Relaxed structures: Pm-3m RuAl(100) on I4/mmm CaO2(001)

5 cells of RuAl(100) on 4 of CaO2(001), with [02-1] along [100]; the film is strained by −1.7% and −1.7% in the plane and +1.9% along its normal. The learned potential PET-MAD placed the film on the substrate, for up to three pairs of terminations. DFT then relaxed up to 6 Å on each side of the interface, with the rest of the substrate held and the rest of the film rigid, and the same atoms of each slab alone.

The interface (20 Al, 24 Ca, 48 O and 20 Ru atoms), relaxed in r2SCAN+rVV10:
112
Lattice="6.5462 0 0 0 6.5462 0 0 0 44.8" pbc="T T F"
O 3.271 3.264 6.873
O 6.544 3.264 6.873
O 3.271 6.537 6.873
O 6.544 6.537 6.873
Ca 1.634 1.629 7.695
Ca 4.907 1.629 7.695
Ca 1.634 4.902 7.695
Ca 4.907 4.902 7.695
O 0 3.267 8.382
O 3.273 3.267 8.382
O 0 6.54 8.382
O 3.273 6.54 8.382
O 1.622 1.641 10.235
O 4.895 1.641 10.235
O 1.622 4.914 10.235
O 4.895 4.914 10.235
Ca 3.264 0.001 10.996
Ca 6.537 0.001 10.996
Ca 3.264 3.274 10.996
Ca 6.537 3.274 10.996
O 1.637 1.637 11.732
O 4.91 1.637 11.732
O 1.637 4.91 11.732
O 4.91 4.91 11.732
O 0 0 13.545
O 3.273 0 13.545
O 0 3.273 13.545
O 3.273 3.273 13.545
Ca 1.637 1.637 14.297
Ca 4.91 1.637 14.297
Ca 1.637 4.91 14.297
Ca 4.91 4.91 14.297
O 0 0 15.049
O 3.273 0 15.049
O 0 3.273 15.049
O 3.273 3.273 15.049
O 1.637 1.637 16.862
O 4.91 1.637 16.862
O 1.637 4.91 16.862
O 4.91 4.91 16.862
Ca 0 0 17.614
Ca 3.273 0 17.614
Ca 0 3.273 17.614
Ca 3.273 3.273 17.614
O 1.637 1.637 18.366
O 4.91 1.637 18.366
O 1.637 4.91 18.366
O 4.91 4.91 18.366
O 0 0 20.179
O 3.273 0 20.179
O 0 3.273 20.179
O 3.273 3.273 20.179
Ca 4.905 4.886 20.611
Ca 1.633 1.621 21.004
Ca 4.901 1.613 21.173
Ca 1.635 4.861 21.185
O 6.463 6.426 21.644
O 3.338 3.294 21.665
O 6.463 3.296 21.663
O 3.339 6.429 21.652
O 1.622 1.614 23.588
O 1.636 4.859 23.621
O 4.899 1.611 23.652
Ca 0.051 0.027 23.857
Ca 3.215 0.006 23.885
Ca 0.026 3.207 23.969
Ca 3.23 3.195 24.01
O 4.826 4.937 24.503
O 0.162 6.239 26.129
Al 5.308 5.146 26.155
O 2.996 2.633 26.36
O 6.079 3.576 26.571
O 4.095 6.187 27.065
Al 3.362 1.255 27.462
Al 2.123 3.544 27.633
Al 6.087 2.28 27.743
Al 0.862 6.294 27.7
Ru 2.913 5.551 28.933
Ru 5.299 0.289 29.019
Ru 1.488 1.636 29.106
Ru 0.129 4.274 29.088
Ru 4.119 3.008 29.17
Al 0.826 6.205 30.547
Al 3.454 0.994 30.598
Al 6.056 2.274 30.6
Al 2.11 3.656 30.571
Al 4.764 4.942 30.641
Ru 5.422 0.345 32.096
Ru 1.485 1.647 32.101
Ru 4.091 2.959 32.099
Ru 0.174 4.267 32.094
Ru 2.778 5.587 32.085
Al 3.444 0.996 33.579
Al 6.062 2.305 33.579
Al 2.135 3.615 33.579
Al 4.753 4.924 33.579
Al 0.825 6.233 33.579
Ru 5.409 0.342 35.087
Ru 1.481 1.651 35.087
Ru 4.1 2.96 35.087
Ru 0.172 4.269 35.087
Ru 2.79 5.579 35.087
Al 3.445 0.997 36.581
Al 6.063 2.306 36.581
Al 2.135 3.615 36.581
Al 4.754 4.925 36.581
Al 0.826 6.234 36.581
Ru 5.409 0.342 38.017
Ru 1.481 1.651 38.017
Ru 4.1 2.961 38.017
Ru 0.172 4.27 38.017
Ru 2.79 5.579 38.017

The strained slab of Pm-3m RuAl(100) alone (20 Al and 20 Ru atoms), relaxed in r2SCAN+rVV10:
40
Lattice="6.5462 0 0 0 6.5462 0 0 0 24" pbc="T T F"
Al 3.471 1.011 6.872
Al 6.09 2.32 6.872
Al 2.162 3.629 6.872
Al 4.78 4.938 6.872
Al 0.853 6.248 6.872
Ru 5.435 0.356 8.137
Ru 1.507 1.665 8.138
Ru 4.126 2.975 8.138
Ru 0.198 4.284 8.138
Ru 2.816 5.593 8.137
Al 3.471 1.011 9.703
Al 6.09 2.32 9.703
Al 2.162 3.629 9.703
Al 4.78 4.938 9.703
Al 0.853 6.248 9.703
Ru 5.435 0.356 11.213
Ru 1.507 1.665 11.213
Ru 4.126 2.974 11.213
Ru 0.198 4.284 11.213
Ru 2.816 5.593 11.213
Al 3.471 1.011 12.701
Al 6.089 2.32 12.701
Al 2.162 3.629 12.701
Al 4.78 4.938 12.701
Al 0.852 6.248 12.701
Ru 5.436 0.356 14.209
Ru 1.508 1.665 14.209
Ru 4.127 2.975 14.209
Ru 0.199 4.284 14.209
Ru 2.817 5.593 14.209
Al 3.472 1.011 15.703
Al 6.09 2.321 15.703
Al 2.162 3.63 15.703
Al 4.781 4.939 15.703
Al 0.853 6.248 15.703
Ru 5.436 0.356 17.139
Ru 1.508 1.666 17.139
Ru 4.127 2.975 17.139
Ru 0.199 4.284 17.139
Ru 2.817 5.594 17.139

The interface (20 Al, 24 Ca, 48 O and 20 Ru atoms), relaxed in r2SCAN+rVV10:
112
Lattice="6.5462 0 0 0 6.5462 0 0 0 44.8" pbc="T T F"
O 3.271 3.264 7.094
O 6.544 3.264 7.094
O 3.271 6.537 7.094
O 6.544 6.537 7.094
Ca 1.634 1.629 7.916
Ca 4.907 1.629 7.916
Ca 1.634 4.902 7.916
Ca 4.907 4.902 7.916
O 0 3.267 8.603
O 3.273 3.267 8.603
O 0 6.54 8.603
O 3.273 6.54 8.603
O 1.622 1.641 10.456
O 4.895 1.641 10.456
O 1.622 4.914 10.456
O 4.895 4.914 10.456
Ca 3.264 0.001 11.217
Ca 6.537 0.001 11.217
Ca 3.264 3.274 11.217
Ca 6.537 3.274 11.217
O 1.637 1.637 11.953
O 4.91 1.637 11.953
O 1.637 4.91 11.953
O 4.91 4.91 11.953
O 0 0 13.767
O 3.273 0 13.767
O 0 3.273 13.767
O 3.273 3.273 13.767
Ca 1.637 1.637 14.518
Ca 4.91 1.637 14.518
Ca 1.637 4.91 14.518
Ca 4.91 4.91 14.518
O 0 0 15.27
O 3.273 0 15.27
O 0 3.273 15.27
O 3.273 3.273 15.27
O 1.637 1.637 17.084
O 4.91 1.637 17.084
O 1.637 4.91 17.084
O 4.91 4.91 17.084
Ca 0 0 17.835
Ca 3.273 0 17.835
Ca 0 3.273 17.835
Ca 3.273 3.273 17.835
O 1.637 1.637 18.587
O 4.91 1.637 18.587
O 1.637 4.91 18.587
O 4.91 4.91 18.587
O 0 0 20.4
O 3.273 0 20.4
O 0 3.273 20.4
O 3.273 3.273 20.4
Ca 1.647 4.906 20.826
Ca 4.917 1.632 21.231
Ca 1.663 1.624 21.394
Ca 4.922 4.888 21.386
O 0.108 3.34 21.87
O 3.212 3.342 21.883
O 0.087 6.462 21.881
O 3.23 6.452 21.881
O 1.684 1.637 23.777
O 4.912 1.657 23.805
O 4.912 4.845 23.795
Ca 0.015 3.196 24.097
Ca 3.312 0.024 24.163
Ca 6.455 0.028 24.163
Ca 3.325 3.226 24.197
O 1.597 4.873 24.834
O 4.739 6.456 26.126
O 1.057 0.391 26.239
O 0.668 3.074 26.526
Ru 1.06 4.994 26.723
O 3.454 3.002 27.134
Ru 5.401 3.311 27.298
Ru 1.999 1.644 27.362
Ru 6.079 0.515 27.495
Ru 3.509 6.009 27.471
Al 2.887 3.894 28.762
Al 4.157 1.301 28.971
Al 5.534 5.149 28.951
Al 0.262 2.463 29.052
Al 1.495 6.423 29.076
Ru 2.227 1.913 30.375
Ru 4.837 3.219 30.38
Ru 0.921 4.466 30.42
Ru 3.526 5.787 30.379
Ru 6.108 0.549 30.453
Al 4.156 1.226 31.924
Al 0.241 2.52 31.935
Al 2.886 3.846 31.927
Al 5.487 5.139 31.942
Al 1.571 6.467 31.921
Ru 6.14 0.566 33.429
Ru 2.213 1.875 33.429
Ru 4.831 3.184 33.429
Ru 0.903 4.493 33.429
Ru 3.522 5.803 33.429
Al 4.176 1.22 34.906
Al 0.248 2.53 34.906
Al 2.867 3.839 34.906
Al 5.485 5.148 34.906
Al 1.557 6.457 34.906
Ru 6.139 0.565 36.46
Ru 2.212 1.875 36.46
Ru 4.83 3.184 36.46
Ru 0.902 4.493 36.46
Ru 3.521 5.802 36.46
Al 4.175 1.223 37.772
Al 0.247 2.532 37.772
Al 2.866 3.841 37.772
Al 5.485 5.15 37.772
Al 1.557 6.46 37.772

The strained slab of Pm-3m RuAl(100) alone (20 Al and 20 Ru atoms), relaxed in r2SCAN+rVV10:
40
Lattice="6.5462 0 0 0 6.5462 0 0 0 24" pbc="T T F"
Ru 3.295 5.805 6.846
Ru 6.386 0.613 6.886
Ru 2.231 1.653 6.876
Ru 4.846 3.012 6.861
Ru 0.893 4.759 6.854
Al 4.22 1.15 8.341
Al 0.293 2.603 8.315
Al 2.866 3.78 8.279
Al 5.411 5.122 8.259
Al 1.588 6.448 8.505
Ru 6.149 0.56 9.809
Ru 2.236 1.88 9.826
Ru 4.839 3.159 9.79
Ru 0.893 4.481 9.814
Ru 3.55 5.758 9.829
Al 4.188 1.202 11.328
Al 0.254 2.515 11.327
Al 2.877 3.824 11.332
Al 5.499 5.127 11.33
Al 1.573 6.443 11.332
Ru 6.151 0.549 12.823
Ru 2.224 1.859 12.823
Ru 4.842 3.168 12.823
Ru 0.914 4.477 12.823
Ru 3.533 5.786 12.823
Al 4.187 1.204 14.3
Al 0.259 2.513 14.3
Al 2.878 3.823 14.3
Al 5.496 5.132 14.3
Al 1.568 6.441 14.3
Ru 6.15 0.549 15.854
Ru 2.223 1.858 15.854
Ru 4.841 3.167 15.854
Ru 0.913 4.477 15.854
Ru 3.532 5.786 15.854
Al 4.186 1.206 17.166
Al 0.259 2.515 17.166
Al 2.877 3.825 17.166
Al 5.496 5.134 17.166
Al 1.568 6.443 17.166
